Relaxed structures from a DFT study of Cl at the coincidence interface of Rh(111) with Ta-terminated WC-type TaN(0001)

They can include metastable forms and reference structures, such as a clean host or a free molecule. Learned potentials proposed many of the starting structures, and made any amorphous part.

A slab (ClN39Rh96Ta52, net moment 3.3 μB), relaxed in r2SCAN with the first 42 atoms held:
188
Lattice="10.7495 0 0 -5.3747 9.3093 0 0 0 34.85" pbc="T T F"
N 0.803 2.876 13.643
N 3.677 3.555 13.647
N -1.272 5.027 13.647
N 1.627 5.719 13.626
N 4.501 6.427 13.643
N -0.423 7.855 13.643
N 2.477 8.576 13.647
N 10.725 0.002 13.669
N 2.876 0.699 13.669
N 5.783 1.403 13.678
N 8.663 2.167 13.678
N 6.561 4.279 13.678
N -3.345 7.148 13.669
Ta 4.581 0.181 15.133
Ta 7.5 0.917 15.143
Ta -0.427 1.738 15.133
Ta 2.408 2.373 15.134
Ta 5.281 3.034 15.143
Ta 8.224 3.897 15.143
Ta 0.376 4.587 15.11
Ta 3.234 5.202 15.11
Ta 6.103 5.931 15.133
Ta -1.661 6.716 15.134
Ta 1.272 7.369 15.11
Ta 4.135 8.069 15.134
Ta -3.747 8.822 15.115
Rh 1.627 5.719 17.247
Rh 1.612 1.021 17.314
Rh 0.365 3.272 17.317
Rh 3.107 3.513 17.302
Rh -1.023 5.542 17.302
Rh 4.377 5.85 17.317
Rh 0.139 8.036 17.317
Rh -2.434 8.082 17.314
Rh 2.798 8.104 17.302
Rh 5.704 8.055 17.314
Rh 9.627 0.943 17.37
Rh 4.24 1.18 17.37
Rh 7.139 5.726 17.37
Rh 6.875 1.106 17.512
Rh 8.373 3.261 17.512
Rh 5.757 3.482 17.512
Ta 4.521 0.229 6.504
Ta 7.415 0.946 6.505
Ta -0.441 1.661 6.504
Ta 2.454 2.377 6.503
Ta 5.349 3.093 6.505
Ta 8.241 3.809 6.505
Ta 0.386 4.525 6.5
Ta 3.281 5.241 6.5
Ta 6.175 5.958 6.504
Ta -1.681 6.674 6.503
Ta 1.214 7.391 6.5
Ta 4.108 8.107 6.503
Ta -3.748 8.822 6.505
N 2.868 0.705 7.97
N 5.762 1.422 7.971
N 8.656 2.139 7.971
N 0.8 2.854 7.968
N 3.695 3.569 7.968
N 6.588 4.287 7.971
N -1.269 5.003 7.968
N 1.627 5.719 7.964
N 4.522 6.436 7.968
N -3.335 7.152 7.97
N -0.441 7.868 7.968
N 2.455 8.585 7.968
N 5.349 9.301 7.97
Ta 4.522 0.228 9.37
Ta 7.417 0.946 9.371
Ta -0.44 1.663 9.37
Ta 2.455 2.376 9.367
Ta 5.348 3.092 9.371
Ta 8.241 3.81 9.371
Ta 0.386 4.526 9.363
Ta 3.281 5.241 9.363
Ta 6.174 5.958 9.37
Ta -1.682 6.674 9.367
Ta 1.215 7.391 9.363
Ta 4.109 8.107 9.367
Ta -3.748 8.822 9.37
N 2.87 0.704 10.811
N 5.765 1.421 10.812
N 8.655 2.143 10.812
N 0.8 2.855 10.804
N 3.696 3.566 10.805
N 6.585 4.285 10.812
N -1.272 5.005 10.805
N 1.627 5.719 10.796
N 4.521 6.435 10.804
N -3.337 7.151 10.811
N -0.44 7.867 10.804
N 2.458 8.588 10.805
N 5.349 9.303 10.81
Ta -0.439 1.67 12.25
Ta 2.456 2.373 12.246
Ta 0.384 4.53 12.235
Ta 3.279 5.237 12.235
Ta -1.685 6.675 12.246
Ta 1.219 7.391 12.235
Ta 4.111 8.11 12.246
Ta 4.528 0.224 12.25
Ta 7.423 0.948 12.256
Ta 5.347 3.086 12.256
Ta 8.236 3.815 12.256
Ta 6.167 5.955 12.25
Ta -3.748 8.822 12.251
Rh 0.277 0.278 19.592
Rh 2.967 0.303 19.593
Rh 5.606 0.267 19.642
Rh 8.292 0.279 19.634
Rh -1.009 2.581 19.639
Rh 1.671 2.637 19.598
Rh 4.335 2.672 19.636
Rh -2.363 4.901 19.633
Rh 0.316 4.921 19.6
Rh 2.978 4.983 19.601
Rh 5.669 5.005 19.641
Rh -1.061 7.226 19.6
Rh -3.731 7.271 19.592
Rh 1.594 7.258 19.602
Rh 4.279 7.297 19.6
Rh 7.003 2.617 19.703
Rh 0.304 1.827 21.801
Rh 2.979 1.845 21.801
Rh 5.651 1.844 21.828
Rh 8.354 1.83 21.829
Rh -1.039 4.148 21.811
Rh 1.646 4.167 21.798
Rh 4.327 4.198 21.811
Rh 7.014 4.179 21.829
Rh -2.402 6.488 21.803
Rh 0.278 6.483 21.799
Rh 2.97 6.511 21.802
Rh 5.664 6.519 21.805
Rh -3.747 8.822 21.791
Rh -1.078 8.813 21.8
Rh 1.608 8.816 21.812
Rh 4.312 8.826 21.806
Rh 1.64 1.067 24.006
Rh 4.317 1.06 24.018
Rh 7.004 1.064 24.008
Rh 9.704 1.065 24.015
Rh 0.299 3.393 24.004
Rh 2.98 3.392 23.999
Rh 5.663 3.394 24.008
Rh 8.356 3.393 24.01
Rh -1.053 5.72 24.002
Rh 1.634 5.721 24.002
Rh 4.317 5.723 24.01
Rh 7.005 5.729 24.015
Rh -2.397 8.046 24.007
Rh 0.284 8.043 24.002
Rh 2.97 8.052 24.009
Rh 5.669 8.055 24.015
Rh 0.281 0.288 26.207
Rh 2.969 0.285 26.185
Rh 5.669 0.286 26.179
Rh 8.364 0.287 26.2
Rh -1.052 2.618 26.182
Rh 1.634 2.618 26.185
Rh 4.319 2.624 26.178
Rh 7.01 2.62 26.183
Rh -2.399 4.947 26.182
Rh 0.29 4.944 26.181
Rh 2.975 4.957 26.2
Rh 5.664 4.959 26.2
Rh -3.752 7.268 26.207
Rh -1.057 7.269 26.185
Rh 1.64 7.265 26.2
Rh 4.32 7.276 26.172
Rh 2.985 1.841 28.337
Rh 5.668 1.841 28.334
Rh 0.299 1.857 28.341
Rh 8.352 1.856 28.337
Rh 4.325 4.136 28.328
Rh -1.05 4.169 28.338
Rh 1.631 4.16 28.336
Rh 7.018 4.161 28.337
Rh -2.383 6.493 28.341
Rh 0.281 6.494 28.336
Rh -3.708 8.842 28.336
Rh -1.049 8.823 28.336
Rh 1.607 8.842 28.327
Rh 2.96 6.487 28.388
Rh 5.688 6.486 28.392
Rh 4.323 8.852 28.395
Cl 4.319 7.277 30.26
